Relaxed point defects in BaGe4O9 (P321)

Each is one defect in a periodic cell, named by the atoms that it adds and removes. Nearby atoms may have rearranged, and its site needn't be the most stable one. Unless it was free, the lattice is the bulk crystal's, which may come from another functional.

V in place of one Ge atom (Ba6Ge23O54V, charge +1), loosely relaxed in r2SCAN:
84
Lattice="0 0 -9.5098 5.8247 -10.0887 0 -5.8247 -10.0887 0" pbc="T T T"
Ge 0.003 -13.483 -9.007
O -0.003 -8.275 -8.955
O 1.393 -6.003 -8.983
O -1.186 -5.885 -8.849
O -0.14 -18.645 -8.402
O -4.373 -10.723 -8.434
O 4.708 -11.04 -8.314
O 2.713 -9.036 -8.086
O -3.276 -7.905 -8.079
O 0.459 -3.293 -8.135
O -0.17 -14.992 -7.89
O 1.359 -12.801 -7.908
O -1.318 -12.621 -7.884
Ge 0.957 -4.943 -7.663
Ge 1.044 -8.6 -7.587
Ge -2.097 -6.666 -7.557
O 2.732 -4.777 -7.235
Ge 0.844 -1.782 -7.247
O 2.819 -15.271 -7.141
O 0.193 -10.098 -7.118
Ge 3.77 -10.112 -7.116
Ge -4.767 -8.281 -7.135
Ge 1.096 -15.256 -6.69
V -2.22 -13.482 -6.692
Ge 1.033 -11.603 -6.657
O 1.418 -7.394 -6.359
O -3.434 -12.323 -6.291
O -1.271 -7.591 -6.309
O -0.094 -5.165 -6.283
O 0.621 -16.908 -6.185
O 2.718 -11.24 -6.193
O -4.41 -9.49 -5.899
O 4.593 -9.18 -5.868
O -0.196 -1.554 -5.848
O 1.29 -14.193 -5.308
O -1.412 -14.124 -5.315
O -0.019 -11.895 -5.282
Ge 0.035 -6.737 -5.251
Ge -5.811 -10.1 -4.756
Ba -1.953 -10.048 -4.776
Ba -1.903 -16.861 -4.714
Ba -1.935 -3.369 -4.736
Ge 0.009 -13.411 -4.21
O -0.005 -8.28 -4.2
O 1.384 -6.011 -4.19
O -1.265 -5.933 -4.17
O -4.394 -10.719 -3.651
O -0.152 -18.658 -3.645
O 4.607 -11.02 -3.625
O 2.722 -9.004 -3.317
O -3.267 -7.917 -3.341
O 0.604 -3.284 -3.32
O -0.143 -14.979 -3.184
O -1.288 -12.566 -3.159
O 1.403 -12.781 -3.134
Ge 1.05 -8.6 -2.837
Ge -2.096 -6.666 -2.816
Ge 1.102 -4.934 -2.83
O 2.816 -15.274 -2.4
O -2.995 -14.979 -2.378
Ge 3.771 -10.115 -2.363
Ge -4.756 -8.285 -2.408
Ge 1.04 -1.809 -2.391
O 0.188 -10.083 -2.339
Ge 1.089 -15.259 -1.949
Ge -2.127 -13.494 -1.914
Ge 1.021 -11.591 -1.89
O 1.401 -7.406 -1.597
O -0.115 -5.199 -1.579
O 0.598 -16.911 -1.476
O -1.324 -7.574 -1.518
O -3.31 -12.249 -1.422
O 2.7 -11.201 -1.405
O -4.387 -9.457 -1.144
O 4.591 -9.185 -1.106
O -0.17 -1.511 -1.133
O -1.334 -14.24 -0.535
O 1.332 -14.244 -0.538
O -0.037 -11.933 -0.531
Ge 0.023 -6.745 -0.51
Ba 3.874 -13.446 -0.068
Ba -1.946 -10.046 -0.053
Ge -5.783 -10.068 -0.026
Ba 3.907 -6.771 -0.037

V in place of one Ge atom (Ba6Ge23O54V, charge -1, atomic moments summing to 1.9 μB), loosely relaxed in r2SCAN:
84
Lattice="0 0 -9.5098 5.8247 -10.0887 0 -5.8247 -10.0887 0" pbc="T T T"
Ba 3.921 -6.79 -9.503
Ge 0.004 -13.455 -9.008
O -0.066 -8.258 -8.941
O 1.359 -6.01 -8.943
O -1.293 -5.905 -8.943
O -0.26 -18.565 -8.281
O 4.534 -11.043 -8.346
O -4.346 -10.663 -8.312
O 2.665 -8.997 -8.068
O -3.317 -7.894 -8.079
O 0.649 -3.261 -8.08
O -0.085 -15 -7.934
O 1.388 -12.751 -7.941
O -1.295 -12.605 -7.941
Ge 0.997 -8.588 -7.583
Ge -2.119 -6.663 -7.591
Ge 1.116 -4.917 -7.591
Ge 1.017 -18.359 -7.12
O -2.987 -14.998 -7.125
Ge -4.74 -11.875 -7.127
O 0.148 -10.088 -7.117
Ge 3.747 -10.084 -7.109
O -2.984 -5.17 -7.13
Ge 1.115 -15.246 -6.668
Ge -2.099 -13.518 -6.67
Ge 1.005 -11.592 -6.671
O -1.291 -7.575 -6.332
O 1.389 -7.419 -6.326
O -0.083 -5.17 -6.326
O 0.657 -16.879 -6.128
O -3.28 -12.286 -6.143
O 2.657 -11.173 -6.149
O -0.152 -1.526 -5.892
O -4.408 -9.431 -5.844
O 4.557 -9.175 -5.827
O -1.28 -14.287 -5.321
O 1.368 -14.144 -5.325
O -0.073 -11.929 -5.325
Ge 0.007 -6.725 -5.264
Ge -5.817 -10.09 -4.759
Ba -1.988 -10.089 -4.758
Ba -1.899 -3.326 -4.785
Ba -1.901 -16.858 -4.729
Ge 0.005 -13.457 -4.247
O -0.073 -8.252 -4.185
O 1.369 -6.035 -4.189
O -1.279 -5.895 -4.193
O 4.555 -11.004 -3.691
O -4.409 -10.752 -3.676
O -0.149 -18.653 -3.628
O 2.658 -9.01 -3.364
O -3.278 -7.894 -3.371
O 0.653 -3.3 -3.385
O -0.084 -15.013 -3.188
O 1.387 -12.764 -3.184
O -1.293 -12.608 -3.181
Ge 1.006 -8.59 -2.84
Ge -2.098 -6.662 -2.843
Ge 1.113 -4.933 -2.846
O 0.148 -10.092 -2.388
Ge 3.75 -10.1 -2.405
Ge -4.739 -8.307 -2.389
O -2.986 -5.181 -2.391
O 2.839 -4.92 -2.384
Ge 1.015 -1.818 -2.395
Ge 1.117 -15.264 -1.924
Ge -2.122 -13.517 -1.92
Ge 0.998 -11.593 -1.928
O -1.297 -7.577 -1.571
O 1.388 -7.432 -1.569
O -0.085 -5.183 -1.579
O 0.651 -16.92 -1.436
O -3.321 -12.286 -1.434
O 2.667 -11.184 -1.444
O -4.344 -9.521 -1.207
O 4.537 -9.135 -1.172
O -0.267 -1.608 -1.239
O -1.294 -14.275 -0.569
O 1.359 -14.173 -0.569
O -0.064 -11.924 -0.57
Ge 0.003 -6.728 -0.505
Ba -2.026 -10.091 -0.003
V 5.766 -10.089 -0.003
Ba -1.902 -3.303 -0.014

V in place of one Ge atom (Ba6Ge23O54V, atomic moments summing to 0.9 μB), loosely relaxed in r2SCAN:
84
Lattice="0 0 -9.5098 5.8247 -10.0887 0 -5.8247 -10.0887 0" pbc="T T T"
Ge 0.012 -13.365 -9.034
O -1.336 -5.953 -8.976
O -0.053 -8.283 -8.925
O 1.331 -6.02 -8.891
O -0.202 -18.667 -8.424
O 4.518 -11.013 -8.411
O -4.448 -10.679 -8.353
O -1.306 -12.454 -8.07
O -3.303 -7.972 -8.1
O 0.61 -3.268 -8.081
O 1.43 -12.627 -8.039
O 2.652 -8.979 -8.032
O -0.236 -14.717 -7.708
Ge -2.149 -6.695 -7.618
Ge 0.987 -8.54 -7.536
Ge 1.15 -4.895 -7.544
O 2.751 -15.302 -7.229
O -2.943 -14.904 -7.178
Ge -4.801 -8.351 -7.177
Ge -4.705 -11.926 -7.116
Ge 3.717 -10.11 -7.129
O 0.165 -10.024 -6.962
Ge 1.07 -15.281 -6.657
V -1.849 -13.493 -6.686
Ge 1.001 -11.577 -6.703
O 0.519 -16.935 -6.313
O -3.181 -12.242 -6.252
O -1.291 -7.55 -6.344
O 1.389 -7.341 -6.313
O -0.093 -5.123 -6.301
O 2.658 -11.196 -6.138
O -4.394 -9.441 -5.852
O 4.601 -9.206 -5.898
O -0.116 -1.545 -5.876
O -0.196 -12.179 -5.547
O -1.343 -14.376 -5.202
O 1.382 -14.31 -5.237
Ge -0.025 -6.673 -5.25
Ge -5.804 -10.101 -4.766
Ba -1.943 -10.13 -4.771
Ba 3.843 -6.792 -4.805
Ba -1.904 -3.325 -4.756
Ge 0.01 -13.551 -4.227
O -0.065 -8.218 -4.207
O -1.354 -5.902 -4.188
O 1.329 -5.99 -4.149
O 4.588 -10.996 -3.655
O -0.176 -18.652 -3.644
O -4.398 -10.703 -3.632
O 2.67 -8.95 -3.353
O 1.406 -12.708 -3.308
O -3.301 -7.937 -3.297
O 0.627 -3.253 -3.296
O -1.26 -12.613 -3.2
O -0.08 -15.017 -3.073
Ge 0.994 -8.532 -2.843
Ge -2.109 -6.692 -2.814
Ge 1.113 -4.897 -2.797
O 0.165 -10.072 -2.474
Ge -4.756 -11.869 -2.353
Ge 3.74 -10.059 -2.425
Ge -4.794 -8.329 -2.373
O -2.993 -14.983 -2.327
O -2.99 -5.235 -2.279
Ge 1.026 -11.561 -2.031
Ge -2.079 -13.504 -1.917
Ge 1.111 -15.329 -1.825
O -1.229 -7.623 -1.604
O 2.686 -11.183 -1.499
O 1.419 -7.432 -1.533
O -0.09 -5.186 -1.548
O 0.606 -16.979 -1.375
O -3.254 -12.236 -1.434
O -4.427 -9.538 -1.137
O 4.579 -9.185 -1.145
O -0.163 -1.564 -1.106
O -0.028 -11.925 -0.688
O -1.274 -14.256 -0.549
Ge 0.01 -6.74 -0.484
O 1.345 -14.277 -0.443
Ba -1.98 -10.112 -0.007
Ge 5.791 -10.121 -0.001
Ba 3.844 -6.749 -0.015
Ba -1.921 -3.363 -0.005

V in place of one Ge atom (Ba6Ge23O54V, charge -3), loosely relaxed in r2SCAN:
84
Lattice="0 0 -9.5098 5.8247 -10.0887 0 -5.8247 -10.0887 0" pbc="T T T"
Ba 3.88 -6.771 -9.504
Ba 3.816 -13.506 -9.374
V -0.185 -13.376 -9.043
O -0.081 -8.296 -8.719
O 1.377 -6.05 -8.745
O -1.217 -5.926 -8.723
O 0.038 -11.474 -8.53
O 4.523 -10.976 -8.461
O -4.435 -10.777 -8.476
O -0.157 -18.673 -8.416
O 0.041 -15.196 -8.389
O 2.666 -8.86 -7.962
O -3.239 -7.983 -8.033
O 0.611 -3.362 -7.978
O 1.285 -13.3 -7.596
Ge 1.006 -8.51 -7.351
Ge -2.154 -6.682 -7.437
Ge 1.08 -5 -7.348
Ge 1.025 -18.29 -7.153
O 2.754 -15.309 -7.178
Ge -4.66 -11.942 -7.165
Ge 3.691 -10.109 -7.172
Ge -1.878 -13.576 -7.133
Ge 0.865 -11.626 -6.923
Ge 0.958 -15.015 -6.797
O 2.741 -4.874 -6.769
O -3.034 -12.185 -6.476
O 2.657 -11.389 -6.506
O 0.416 -9.877 -6.443
O 0.541 -16.81 -6.32
O 1.32 -7.211 -6.192
O -1.378 -7.529 -6.093
O -0.182 -5.119 -6.099
O -0.835 -14.553 -5.871
O -4.434 -9.408 -5.9
O 4.515 -9.24 -5.871
O -0.064 -1.541 -5.914
O -0.255 -12.104 -5.619
O 1.535 -14.297 -5.231
Ge -0.083 -6.673 -5.019
Ba -1.918 -16.765 -4.791
Ba 3.873 -13.403 -4.829
Ba -1.911 -10.175 -4.802
Ge -5.82 -10.085 -4.796
Ge 0.025 -13.566 -4.463
O -0.115 -8.236 -3.977
O 1.321 -6.009 -3.967
O -1.365 -5.843 -3.916
O -0.17 -18.633 -3.689
O -1.589 -13.003 -3.662
O 4.555 -10.993 -3.679
O -4.432 -10.741 -3.696
O 1.212 -12.542 -3.453
O -0.017 -15.118 -3.391
O 2.634 -8.989 -3.265
O 0.523 -3.311 -3.263
O -3.299 -7.899 -3.194
Ge 0.983 -8.639 -2.661
Ge -2.217 -6.61 -2.577
Ge 1.071 -4.895 -2.63
Ge 0.964 -18.316 -2.374
Ge 3.676 -10.165 -2.381
Ge 1.028 -1.811 -2.409
O 0.225 -10.14 -2.096
Ge -1.963 -13.44 -1.982
O 2.733 -4.817 -2.041
O 2.648 -15.341 -1.945
Ge 0.937 -11.854 -1.864
Ge 0.79 -15.136 -1.809
O -3.259 -12.199 -1.573
O 2.659 -11.325 -1.478
O 0.445 -16.903 -1.422
O -1.332 -7.567 -1.373
O 1.37 -7.469 -1.392
O -0.128 -5.194 -1.373
O -0.777 -12.206 -1.169
O -4.48 -9.472 -1.171
O -0.195 -1.557 -1.152
O 4.531 -9.219 -1.15
O -0.902 -14.627 -1.002
O 1.326 -13.506 -0.875
Ge 0.012 -6.759 -0.312
Ba -1.976 -10.029 -0.126
Ge 5.801 -10.115 -0.026

V in place of one Ge atom (Ba6Ge23O54V, charge -2, atomic moments summing to 2.6 μB), loosely relaxed in r2SCAN:
84
Lattice="0 0 -9.5098 5.8247 -10.0887 0 -5.8247 -10.0887 0" pbc="T T T"
Ba -2.036 -10.094 -9.509
Ge -0.001 -13.451 -9.003
O -0.088 -8.255 -8.941
O 1.37 -6.039 -8.943
O -1.278 -5.888 -8.943
O -0.247 -18.571 -8.279
O 4.551 -11.124 -8.265
O -4.303 -10.684 -8.269
O 2.658 -9.021 -8.085
O -3.314 -7.882 -8.088
O 0.662 -3.282 -8.09
O -0.071 -15.003 -7.939
O 1.377 -12.734 -7.938
O -1.313 -12.62 -7.94
Ge 0.994 -8.595 -7.597
Ge -2.115 -6.652 -7.601
Ge 1.123 -4.935 -7.599
Ge 1.024 -18.357 -7.116
O 2.844 -15.248 -7.133
Ge -4.759 -11.894 -7.112
O 0.132 -10.085 -7.116
Ge 3.733 -10.118 -7.113
O 2.845 -4.934 -7.123
Ge 1.119 -15.238 -6.661
Ge -2.106 -13.532 -6.658
Ge 0.986 -11.589 -6.657
O -1.31 -7.564 -6.326
O 1.381 -7.436 -6.327
O -0.073 -5.171 -6.326
O 0.668 -16.872 -6.118
O -3.297 -12.328 -6.112
O 2.623 -11.16 -6.107
O -4.406 -9.434 -5.842
O 4.551 -9.194 -5.842
O -0.136 -1.559 -5.836
O -1.266 -14.31 -5.325
O 1.373 -14.126 -5.324
O -0.107 -11.933 -5.325
Ge -0.001 -6.724 -5.268
Ba 3.91 -13.398 -4.755
Ge -5.822 -10.09 -4.758
Ba -1.997 -10.092 -4.761
Ba 3.912 -6.779 -4.76
Ge 0 -13.456 -4.246
O -0.108 -8.246 -4.188
O 1.371 -6.054 -4.189
O -1.267 -5.871 -4.188
O -0.133 -18.622 -3.68
O 4.553 -10.985 -3.671
O -4.405 -10.747 -3.677
O 2.623 -9.016 -3.407
O -3.296 -7.853 -3.401
O 0.67 -3.306 -3.397
O -0.074 -15.009 -3.187
O 1.382 -12.744 -3.186
O -1.307 -12.618 -3.187
Ge 0.985 -8.591 -2.856
Ge -2.106 -6.649 -2.854
Ge 1.121 -4.94 -2.853
O 2.845 -15.247 -2.391
O 0.131 -10.093 -2.393
Ge 3.732 -10.061 -2.402
Ge -4.758 -8.292 -2.401
O 2.846 -4.931 -2.385
Ge 1.03 -1.821 -2.4
Ge 1.122 -15.247 -1.914
Ge -2.113 -13.529 -1.913
Ge 0.993 -11.585 -1.915
O -1.31 -7.561 -1.574
O 1.378 -7.447 -1.574
O -0.067 -5.176 -1.574
O 0.663 -16.902 -1.425
O -3.312 -12.3 -1.426
O 2.656 -11.155 -1.429
O -4.294 -9.505 -1.251
O 4.559 -9.063 -1.248
O -0.241 -1.613 -1.235
O -1.279 -14.294 -0.57
O 1.366 -14.142 -0.57
O -0.087 -11.924 -0.571
Ge 0.002 -6.728 -0.51
V -5.818 -10.097 -0.002
Ba 3.934 -6.814 -0.002
Ba -1.893 -3.281 -0.002
